Relaxed point defects in Sr4HfO6 (R-3c)

Each is one defect in a periodic cell, named by the atoms that it adds and removes. Nearby atoms may have rearranged, and its site needn't be the most stable one. Unless it was free, the lattice is the bulk crystal's, which may come from another functional.

La in place of one Sr atom (Hf6LaO36Sr23, charge -1), loosely relaxed in r2SCAN:
66
Lattice="4.9622 -8.5948 0 -4.9622 -8.5948 0 0 0 -12.1205" pbc="T T T"
Hf 0 -17.183 -12.087
O -1.007 -12.819 -11.33
O 1.688 -11.644 -11.326
O -0.677 -9.896 -11.328
Sr 1.434 -14.297 -11.091
Sr -3.185 -11.271 -11.088
Sr 1.743 -8.783 -11.094
Sr -0.001 -5.715 -11.107
O -3.248 -8.302 -10.91
O 3.856 -7.255 -10.91
O -0.612 -1.618 -10.916
Hf 0.001 -11.456 -10.089
O 1.001 -7.077 -9.307
O -1.675 -5.909 -9.299
O 0.678 -4.177 -9.299
La -0.001 -17.186 -9.089
Sr -1.752 -14.14 -9.083
Sr -1.433 -8.593 -9.087
Sr -1.755 -3.042 -9.091
O 0.674 -13.001 -8.867
O -1.678 -11.269 -8.875
O 0.999 -10.099 -8.864
Hf 0.002 -5.723 -8.08
O -0.607 -15.558 -7.259
O 3.857 -9.923 -7.266
O -3.249 -8.865 -7.26
Sr -0.005 -11.458 -7.065
Sr 1.739 -8.397 -7.075
Sr -3.178 -5.902 -7.082
Sr 1.433 -2.874 -7.086
O -0.675 -7.282 -6.845
O 1.693 -5.525 -6.849
O -1.011 -4.354 -6.846
Hf -0.002 -17.184 -6.085
O 1.059 -12.783 -5.258
O -1.683 -11.702 -5.257
O 0.626 -9.871 -5.256
Sr -1.782 -8.79 -5.051
Sr 0.002 -5.721 -5.05
Sr -1.417 -14.332 -5.04
Sr 3.2 -11.236 -5.044
O 3.262 -8.341 -4.829
O -3.905 -7.24 -4.829
O 0.632 -1.588 -4.83
Hf 0 -11.452 -4.037
O -1.046 -7.059 -3.247
O 1.682 -5.96 -3.242
O -0.634 -4.144 -3.242
Sr 0 -17.179 -3.028
Sr 1.766 -14.116 -3.027
Sr 1.421 -8.587 -3.028
Sr 1.766 -3.057 -3.031
O -0.637 -13.03 -2.811
O 1.682 -11.219 -2.806
O -1.048 -10.116 -2.808
Hf -0.001 -5.722 -2.016
O 0.638 -15.587 -1.219
O -3.899 -9.931 -1.224
O 3.265 -8.83 -1.228
Sr -0.001 -11.455 -1.007
Sr -1.783 -8.385 -1.006
Sr 3.203 -5.938 -1.01
Sr -1.415 -2.844 -1.006
O 0.623 -7.307 -0.796
O -1.684 -5.475 -0.796
O 1.059 -4.393 -0.793

La in place of one Sr atom (Hf6LaO36Sr23, atomic moments summing to 0.5 μB), loosely relaxed in r2SCAN:
66
Lattice="4.9622 -8.5948 0 -4.9622 -8.5948 0 0 0 -12.1205" pbc="T T T"
O -1.038 -12.817 -11.345
O 1.686 -11.701 -11.341
O -0.643 -9.867 -11.296
Sr 1.427 -14.347 -11.122
Sr -3.192 -11.262 -11.117
Sr 1.777 -8.811 -11.139
Sr -0.005 -5.753 -11.118
O 3.909 -7.248 -10.912
O -0.662 -1.581 -10.904
O -3.285 -8.396 -10.841
Hf 0.011 -11.498 -10.118
O 0.993 -7.102 -9.296
O -1.697 -6.006 -9.291
O 0.62 -4.148 -9.336
Sr 3.184 -11.631 -9.088
Sr 4.91 -8.58 -9.098
Sr 3.181 -5.534 -9.098
La -1.368 -8.625 -9.011
O 0.624 -13.041 -8.885
O -1.704 -11.212 -8.942
O 1.02 -10.103 -8.911
Hf 0 -5.679 -8.076
O -3.316 -8.76 -7.359
O -0.674 -15.586 -7.288
O 3.9 -9.92 -7.288
Sr -0.016 -11.433 -7.066
Sr -3.208 -5.899 -7.067
Sr 1.458 -2.824 -7.072
Sr 1.743 -8.402 -7.035
O -0.662 -7.249 -6.865
O 1.675 -5.478 -6.868
O -1.051 -4.351 -6.873
Hf -0.014 -17.159 -6.072
O 1.073 -12.792 -5.245
O -1.677 -11.718 -5.241
O 0.689 -9.889 -5.212
Sr 3.192 -11.235 -5.05
Sr -1.747 -8.821 -5.119
Sr -0.014 -5.706 -5.053
Sr -1.424 -14.312 -5.049
O -3.923 -7.235 -4.858
O 0.669 -1.558 -4.875
O 3.293 -8.358 -4.821
Hf 0.018 -11.467 -4.036
O -1.035 -7.058 -3.253
O 1.687 -5.954 -3.262
O -0.629 -4.137 -3.243
Sr -3.172 -11.667 -3.042
Sr -4.915 -8.595 -3.042
Sr 1.424 -8.597 -3.04
Sr -3.176 -5.518 -3.027
O -0.623 -13.055 -2.801
O 1.69 -11.239 -2.78
O -1.044 -10.126 -2.811
Hf 0.012 -5.728 -2.027
O 0.681 -15.631 -1.208
O -3.907 -9.943 -1.214
O 3.303 -8.82 -1.244
Sr -0.013 -11.458 -1.014
Sr -1.767 -8.388 -1.02
Sr 3.198 -5.943 -1.022
Sr -1.421 -2.873 -1.018
O 0.654 -7.315 -0.812
O -1.674 -5.502 -0.795
O 1.056 -4.399 -0.796
Hf 0.001 -0.014 -0.005

La in place of one Sr atom (Hf16LaO96Sr63, charge +1), relaxed in r2SCAN:
176
Lattice="9.9244 5.7299 8.0803 -9.9244 5.7299 8.0803 0 -11.4597 8.0803" pbc="T T T"
Sr -0.084 0.002 3.031
O -1.045 -1.342 4.847
O 1.698 -0.216 4.754
O -0.646 1.587 4.84
Sr 1.399 -2.873 5.056
Sr -3.204 0.216 5.061
Sr 1.744 2.673 5.052
O 4.297 1.224 5.203
O -1.032 -4.382 5.266
O -3.289 3.1 5.284
Hf -0.009 0.011 6.06
O 3.275 -3.097 6.862
O -4.312 -1.283 6.854
O 1.029 4.388 6.853
Sr 0.007 -5.73 7.071
Sr -1.772 -2.659 7.069
Sr 3.18 -0.232 7.093
Sr 4.93 2.828 7.066
Sr -4.994 2.905 7.076
Sr -1.425 2.882 7.064
O 0.664 -1.558 7.263
O -1.67 0.25 7.284
O 1.067 1.337 7.261
Hf -4.961 -2.861 8.076
Hf 4.964 -2.871 8.092
Hf 9.915 5.721 8.081
O -1.045 -7.068 8.877
O 1.69 -5.975 8.88
O -0.626 -4.146 8.87
O 3.905 1.514 8.877
O -6.035 1.562 8.893
O 6.634 2.618 8.858
O -3.304 2.665 8.883
O 4.324 4.429 8.857
O -5.629 4.506 8.941
Sr 1.399 -8.59 9.09
Sr -3.19 -5.52 9.087
Sr 1.777 -3.071 9.095
Sr -3.541 -0.006 9.087
Sr 0.013 0.009 9.089
Sr 6.377 -0.006 9.096
Sr -8.18 3.056 9.089
Sr 1.772 3.078 9.092
Sr -3.178 5.528 9.078
Sr 6.72 5.517 9.082
O -1.036 -10.109 9.295
O 4.316 -4.44 9.316
O -3.273 -2.629 9.301
O -5.994 -1.506 9.304
O 3.921 -1.522 9.31
O -0.653 4.159 9.305
O 9.268 4.151 9.304
O 1.686 5.955 9.304
O -8.225 5.935 9.388
Hf 0.001 -5.724 10.098
Hf -4.96 2.861 10.107
Hf 4.96 2.861 10.096
O 3.262 -8.958 10.885
O -4.312 -7.022 10.897
O 1.031 -1.34 10.89
O -1.693 -0.207 10.885
O 8.242 -0.224 10.899
O -9.265 1.567 10.896
O 0.64 1.583 10.893
O -3.979 7.213 10.874
O 6.002 7.25 10.906
Sr -1.784 -8.369 11.11
Sr 3.178 -5.907 11.113
Sr -4.958 -2.865 11.105
Sr -1.414 -2.857 11.104
Sr 4.965 -2.862 11.118
Sr -6.746 0.178 11.109
Sr 3.189 0.206 11.113
Sr 8.142 2.641 11.109
Sr -1.761 2.666 11.117
La -6.408 5.728 11.115
Sr 0.005 5.731 11.111
Sr 3.547 5.731 11.11
O 0.648 -7.303 11.323
O -1.681 -5.491 11.32
O 1.053 -4.385 11.322
O -4.354 1.309 11.331
O 5.6 1.289 11.323
O 3.28 3.107 11.32
O -6.66 3.221 11.343
O -3.978 4.245 11.346
O 6.014 4.204 11.314
Hf -4.965 -8.589 12.125
Hf -9.923 -0.006 12.123
Hf -0.004 0.006 12.119
O -6.014 -4.198 12.911
O 3.918 -4.215 12.921
O -3.277 -3.102 12.912
O 6.649 -3.111 12.922
O -5.595 -1.284 12.91
O 4.327 -1.29 12.921
O -1.058 4.393 12.909
O 1.685 5.494 12.918
O -0.642 7.308 12.916
Sr -3.547 -5.722 13.126
Sr -0.002 -5.717 13.129
Sr 6.382 -5.72 13.135
Sr -8.148 -2.657 13.127
Sr 1.773 -2.651 13.134
Sr -3.187 -0.207 13.136
Sr 6.735 -0.207 13.137
Sr 1.42 2.865 13.133
Sr 4.965 2.87 13.126
Sr -3.177 5.932 13.144
Sr 1.772 8.384 13.13
Sr -4.964 2.862 13.152
O 3.892 -7.289 13.325
O -6.009 -7.234 13.346
O -0.654 -1.565 13.341
O -8.234 0.226 13.345
O 1.682 0.228 13.343
O -1.043 1.351 13.344
O -3.303 8.786 13.342
O 9.285 -1.578 13.351
O 4.311 7.039 13.367
Hf -4.96 -2.861 14.131
Hf 4.963 -2.865 14.146
Hf -0.001 5.727 14.14
O 8.253 -5.964 14.937
O -1.687 -5.946 14.934
O 0.645 -4.152 14.939
O -3.922 1.516 14.941
O 6.004 1.525 14.933
O 3.281 2.647 14.933
O -4.322 4.438 14.944
O -9.251 -4.175 14.956
O 1.055 10.117 14.958
Sr -6.747 -5.496 15.127
Sr -1.773 -3.068 15.145
Sr 3.546 0.002 15.15
Sr 3.186 5.527 15.148
Sr 3.185 -5.525 15.151
Sr 8.151 -3.069 15.151
Sr -6.378 -0.001 15.151
Sr -0.002 0.002 15.151
Sr -1.773 3.07 15.155
Sr -1.425 8.58 15.156
O 5.599 -4.45 15.366
O -4.332 -4.445 15.358
O -6.648 -2.632 15.364
O 3.281 -2.628 15.368
O -3.914 -1.524 15.361
O 6.015 -1.529 15.368
O 0.634 4.149 15.361
O -1.686 5.963 15.365
O 1.041 7.066 15.366
Hf -0.001 -5.724 16.161
O -1.053 -1.34 16.958
O 1.681 -0.237 16.96
O -0.639 1.575 16.961
Sr -4.965 -2.864 17.151
Sr 1.42 -2.862 17.17
Sr 4.964 -2.867 17.174
Sr -3.188 0.208 17.168
Sr 1.774 2.654 17.17
Sr -0.002 5.719 17.171
O -1.047 -4.383 17.393
O 4.315 1.299 17.382
O -3.277 3.086 17.394
Hf -0.003 -0.002 18.182
O 3.278 -3.091 18.981
O -4.346 -1.315 18.971
O 1.043 4.379 18.976
Sr -1.76 -2.663 19.183
Sr 3.19 -0.204 19.186
Sr -1.414 2.859 19.195
O 0.628 -1.585 19.407
O -1.692 0.225 19.413
O 1.043 1.335 19.409
Hf -4.959 -2.864 20.196
Sr 0.011 -0.006 21.211

La in place of one Sr atom (Hf6LaO36Sr23, charge +1), loosely relaxed in HSE06:
66
Lattice="4.9622 -8.5948 0 -4.9622 -8.5948 0 0 0 -12.1205" pbc="T T T"
O -1.07 -12.758 -11.298
O 1.662 -11.661 -11.313
O -0.649 -9.816 -11.258
Sr 1.424 -14.332 -11.128
Sr -3.213 -11.258 -11.129
Sr 1.781 -8.798 -11.137
Sr 0.011 -5.73 -11.145
O 3.934 -7.237 -10.901
O -0.646 -1.573 -10.898
O -3.248 -8.381 -10.806
Hf 0.007 -11.456 -10.091
O 0.998 -7.102 -9.338
O -1.689 -6.087 -9.329
O 0.617 -4.172 -9.319
Sr 3.193 -11.641 -9.084
La -1.432 -8.594 -9.092
Sr 4.9 -8.594 -9.095
Sr 3.195 -5.545 -9.101
O 0.619 -13.012 -8.868
O -1.692 -11.097 -8.86
O 0.997 -10.079 -8.852
Hf 0.007 -5.729 -8.094
O -3.25 -8.807 -7.38
O -0.645 -15.615 -7.29
O 3.936 -9.949 -7.285
Sr 1.782 -8.386 -7.05
Sr -3.213 -5.925 -7.059
Sr 1.424 -2.856 -7.062
Sr 0.012 -11.452 -7.045
O -0.65 -7.373 -6.932
O 1.662 -5.528 -6.873
O -1.07 -4.428 -6.887
Hf -4.954 -8.587 -6.065
O 1.059 -12.788 -5.251
O -1.67 -11.701 -5.266
O 0.646 -9.874 -5.246
Sr -0.027 -5.76 -5.067
Sr -1.417 -14.319 -5.045
Sr 3.195 -11.25 -5.043
Sr -1.773 -8.825 -5.028
O -3.894 -7.258 -4.865
O 0.684 -1.561 -4.867
O 3.32 -8.371 -4.838
Hf 0.01 -11.459 -4.025
O -1.05 -7.068 -3.253
O 1.677 -5.967 -3.28
O -0.633 -4.159 -3.275
Sr 1.782 -14.101 -3.027
Sr -3.181 -11.678 -3.039
Sr -4.915 -8.592 -3.035
Sr 1.444 -8.594 -3.034
O -0.633 -13.03 -2.796
O 1.677 -11.219 -2.787
O -1.052 -10.119 -2.813
Hf 0.01 -5.727 -2.041
O 0.683 -15.625 -1.199
O -3.893 -9.924 -1.202
O 3.322 -8.814 -1.229
Sr -0.027 -11.429 -1.002
Sr -1.77 -8.363 -1.039
Sr 3.194 -5.937 -1.025
Sr -1.417 -2.868 -1.022
O 0.649 -7.308 -0.819
O -1.672 -5.482 -0.802
O 1.059 -4.395 -0.817
Hf -4.955 -8.598 0.001

La in place of one Sr atom (Hf6LaO36Sr23, atomic moments summing to 0.4 μB), relaxed in HSE06:
66
Lattice="4.9622 -8.5948 0 -4.9622 -8.5948 0 0 0 -12.1205" pbc="T T T"
O -1.039 -12.807 -11.345
O 1.679 -11.706 -11.338
O -0.641 -9.861 -11.29
Sr 1.427 -14.348 -11.119
Sr -3.2 -11.261 -11.115
Sr 1.774 -8.812 -11.144
Sr -0.011 -5.764 -11.117
O 3.906 -7.253 -10.915
O -0.665 -1.575 -10.905
O -3.289 -8.4 -10.833
Hf 0.005 -11.493 -10.116
O 0.984 -7.109 -9.29
O -1.697 -6.023 -9.286
O 0.616 -4.16 -9.335
Sr 3.188 -11.631 -9.093
Sr 4.906 -8.574 -9.103
Sr 3.18 -5.531 -9.097
La -1.355 -8.624 -9.012
O 0.617 -13.032 -8.881
O -1.705 -11.2 -8.941
O 1.014 -10.101 -8.908
Hf -0.007 -5.684 -8.075
O -3.312 -8.749 -7.379
O -0.674 -15.584 -7.286
O 3.898 -9.907 -7.292
Sr -0.021 -11.424 -7.066
Sr -3.213 -5.902 -7.068
Sr 1.458 -2.819 -7.071
Sr 1.745 -8.401 -7.036
O -0.667 -7.257 -6.868
O 1.666 -5.468 -6.868
O -1.055 -4.358 -6.874
Hf -0.009 -17.155 -6.078
O 1.073 -12.784 -5.251
O -1.67 -11.722 -5.237
O 0.693 -9.89 -5.21
Sr 3.193 -11.231 -5.051
Sr -1.745 -8.826 -5.123
Sr -0.016 -5.71 -5.05
Sr -1.422 -14.313 -5.043
O -3.919 -7.241 -4.861
O 0.671 -1.553 -4.883
O 3.301 -8.355 -4.829
Hf 0.021 -11.465 -4.034
O -1.035 -7.055 -3.255
O 1.685 -5.958 -3.262
O -0.622 -4.141 -3.243
Sr -3.171 -11.669 -3.037
Sr -4.916 -8.596 -3.043
Sr 1.431 -8.597 -3.037
Sr -3.177 -5.519 -3.029
O -0.614 -13.052 -2.8
O 1.688 -11.238 -2.779
O -1.043 -10.13 -2.809
Hf 0.013 -5.732 -2.027
O 0.68 -15.636 -1.209
O -3.903 -9.939 -1.215
O 3.31 -8.825 -1.243
Sr -0.011 -11.454 -1.014
Sr -1.761 -8.386 -1.017
Sr 3.202 -5.942 -1.02
Sr -1.419 -2.877 -1.018
O 0.651 -7.316 -0.813
O -1.67 -5.503 -0.795
O 1.056 -4.41 -0.79
Hf 0.006 -0.014 -0.004

La in place of one Sr atom (Hf6LaO36Sr23, charge -1), relaxed in HSE06:
66
Lattice="4.9622 -8.5948 0 -4.9622 -8.5948 0 0 0 -12.1205" pbc="T T T"
Hf 4.938 -8.619 -12.11
O -1.025 -12.861 -11.344
O 1.675 -11.721 -11.342
O -0.683 -9.95 -11.323
Sr 1.456 -14.368 -11.107
Sr -3.21 -11.281 -11.104
Sr 1.729 -8.785 -11.141
Sr -0.049 -5.771 -11.098
O 3.858 -7.279 -10.908
O -0.682 -1.596 -10.904
O -3.345 -8.408 -10.845
Hf -0.004 -11.52 -10.121
O 1 -7.074 -9.255
O 0.616 -4.145 -9.317
O -1.708 -5.937 -9.228
Sr 3.181 -11.624 -9.093
La -1.294 -8.589 -9.076
Sr 4.924 -8.586 -9.09
Sr 3.179 -5.552 -9.084
O -1.707 -11.247 -8.954
O 0.623 -13.03 -8.863
O 0.998 -10.096 -8.927
Hf -0.006 -5.655 -8.054
O -0.679 -15.571 -7.276
O 3.851 -9.892 -7.274
O -3.35 -8.765 -7.338
Sr -0.042 -11.406 -7.077
Sr -3.21 -5.89 -7.07
Sr 1.467 -2.802 -7.075
Sr 1.727 -8.391 -7.033
O -0.681 -7.223 -6.851
O 1.673 -5.448 -6.838
O -1.033 -4.318 -6.834
Hf 4.936 -8.555 -6.075
O 1.067 -12.765 -5.255
O -1.684 -11.704 -5.238
O 0.663 -9.875 -5.213
Sr -1.763 -8.801 -5.141
Sr -1.431 -14.308 -5.044
Sr 3.193 -11.225 -5.04
Sr -0.015 -5.693 -5.034
O 0.64 -1.549 -4.861
O 3.272 -8.338 -4.814
O -3.937 -7.231 -4.846
Hf 0.008 -11.454 -4.037
O -1.049 -7.042 -3.254
O 1.681 -5.945 -3.263
O -0.626 -4.125 -3.24
Sr -3.191 -11.652 -3.031
Sr -4.937 -8.585 -3.031
Sr 1.41 -8.587 -3.03
Sr -3.19 -5.524 -3.025
O -0.625 -13.056 -2.814
O 1.679 -11.232 -2.783
O -1.052 -10.138 -2.797
Hf 0.005 -5.725 -2.017
O 0.651 -15.627 -1.197
O -3.933 -9.943 -1.215
O 3.275 -8.833 -1.247
Sr -0.014 -11.489 -1.02
Sr 3.192 -5.953 -1.02
Sr -1.428 -2.87 -1.01
Sr -1.762 -8.384 -0.926
O 0.656 -7.306 -0.834
O -1.683 -5.476 -0.813
O 1.063 -4.412 -0.794

One O vacancy (Hf8O47Sr32), relaxed in r2SCAN:
87
Lattice="0 0 -12.1205 -9.9244 5.7299 -16.1606 0 11.4597 16.1606" pbc="T T T"
O -8.264 5.546 -23.457
O -8.887 7.076 -21
Hf -4.966 2.869 -20.196
Sr -8.151 8.801 -19.191
O -6.016 4.223 -18.97
O -9.289 7.317 -17.398
Sr -4.971 2.875 -17.169
Sr -6.741 5.94 -17.172
Sr -9.921 11.468 -17.173
O -3.283 2.632 -15.364
O -5.603 4.457 -15.368
O -8.231 11.25 -15.387
Sr -8.511 8.598 -15.136
O -8.24 5.972 -14.94
Hf -4.971 2.874 -14.138
Hf -9.914 11.471 -14.145
O -6.638 8.361 -13.351
Sr -6.385 5.743 -13.141
O -3.921 4.218 -12.907
O -9.229 9.91 -12.939
O -8.888 12.818 -12.906
Sr -4.982 2.879 -11.11
Sr -3.188 5.944 -11.113
Sr -8.097 8.398 -11.086
Sr -8.166 14.525 -11.114
O -1.06 1.349 -10.908
O -5.61 7.024 -10.885
O -5.982 9.958 -10.888
O -4.319 4.45 -9.311
O -8.845 10.127 -9.288
O -9.288 13.039 -9.322
Sr -1.82 3.103 -9.17
Sr -6.718 5.535 -9.074
Sr -4.946 8.602 -9.089
Sr -6.729 11.666 -9.09
Sr -9.918 17.151 -9.102
Hf -9.919 11.465 -8.084
O -6.01 7.255 -7.297
O -3.271 8.353 -7.29
O -5.601 10.176 -7.291
Sr -3.538 5.727 -7.067
Sr -8.503 14.304 -7.079
O -3.289 3.102 -6.847
O -8.231 11.718 -6.848
Hf -4.963 8.597 -6.061
Hf -9.907 17.139 -6.035
O -1.686 5.498 -5.265
O -6.667 14.117 -5.27
Sr -6.383 11.47 -5.055
Sr -1.436 2.871 -5.006
O -4.319 7.015 -4.831
O -6.649 8.83 -4.83
O -3.909 9.936 -4.833
O -9.285 15.613 -4.814
Sr -0.008 0.012 -3.023
Sr -3.19 5.532 -3.028
Sr -4.963 8.594 -3.033
Sr -3.221 11.65 -3.029
Sr -8.145 14.121 -3.019
O -0.64 4.159 -2.808
O -1.04 7.089 -2.812
O -5.621 12.758 -2.804
O -3.908 7.251 -1.231
O -4.315 10.172 -1.229
O -8.883 15.85 -1.236
Sr -1.776 2.668 -1.011
Sr -1.783 8.789 -1.001
Sr -6.741 11.258 -1.009
Hf -0.007 0.009 -0.005
Hf -4.954 8.599 -0.001
O -1.041 4.391 0.78
O -0.641 7.32 0.781
O -6.019 12.99 0.792
Sr -3.549 11.465 1.011
O -3.265 8.819 1.228
O -1.698 11.232 2.801
Sr -1.409 8.596 3.031
O -1.685 5.952 3.243
O -4.332 12.756 3.255
O -6.665 14.577 3.253
Sr 0 5.687 5.045
Sr -3.193 11.266 5.053
O -0.654 9.881 5.253
O -3.952 12.982 6.837
Sr -1.776 8.38 7.056
O -1.032 10.128 8.872
O -1.687 11.698 11.318
